Relaxed crystal structures

Ag3Cd2 (Fdd2), relaxed in r2SCAN:
{"group": "Fdd2", "cell": {"a": 9.876, "b": 14.098, "c": 5.314}, "sites": [["Ag", "8a", 0, 0, 0], ["Ag", "16b", 0.0434, 0.0993, 0.4647], ["Cd", "16b", 0.0299, 0.2002, 0.9302]]}

CaAg10Al2 (Immm), relaxed in r2SCAN:
{"group": "Immm", "cell": {"a": 9.466, "b": 9.235, "c": 5.479}, "sites": [["Ca", "2a", 0, 0, 0], ["Ag", "8k", 0.25, 0.25, 0.25], ["Ag", "4e", 0.3522, 0, 0], ["Ag", "4g", 0, 0.35, 0], ["Al", "4f", 0.2577, 0.5, 0], ["Ag", "4h", 0, 0.1726, 0.5]]}

LaMg4Ag2 (P42/mnm), relaxed in r2SCAN:
{"group": "P4_2/mnm", "cell": {"a": 8.28, "c": 4.67}, "sites": [["La", "2a", 0, 0, 0], ["Mg", "8i", 0.1592, 0.589, 0], ["Ag", "4f", 0.2782, 0.2782, 0]]}

LaMg4Ag2 (I4/mmm), relaxed in r2SCAN:
{"group": "I4/mmm", "cell": {"a": 7.35, "c": 5.738}, "sites": [["La", "2a", 0, 0, 0], ["Ag", "4d", 0, 0.5, 0.25], ["Mg", "8h", 0.3043, 0.3043, 0]]}

Sr2Ag12Al5 (R-3m), relaxed in r2SCAN:
{"group": "R-3m", "cell": {"a": 9.489, "c": 14.042}, "sites": [["Sr", "6c", 0, 0, 0.3486], ["Ag", "18f", 0.2959, 0, 0], ["Ag", "18h", 0.1577, 0.8423, 0.1825], ["Al", "6c", 0, 0, 0.0948], ["Al", "9d", 0.5, 0, 0.5]]}

MgNbAg (P4/nmm), relaxed in r2SCAN:
{"group": "P4/nmm", "origin": 2, "cell": {"a": 3.378, "c": 9.974}, "sites": [["Mg", "2c", 0.25, 0.25, 0.1024], ["Nb", "2c", 0.25, 0.25, 0.4338], ["Ag", "2c", 0.25, 0.25, 0.7466]]}

Ag3Cd2 (C2/m), relaxed in r2SCAN:
{"group": "I2/m", "cell": {"a": 6.608, "b": 4.179, "c": 6.672, "beta": 90.88}, "sites": [["Ag", "2a", 0, 0, 0], ["Ag", "4i", 0.4008, 0, 0.7984], ["Cd", "4i", 0.2025, 0, 0.4062]]}
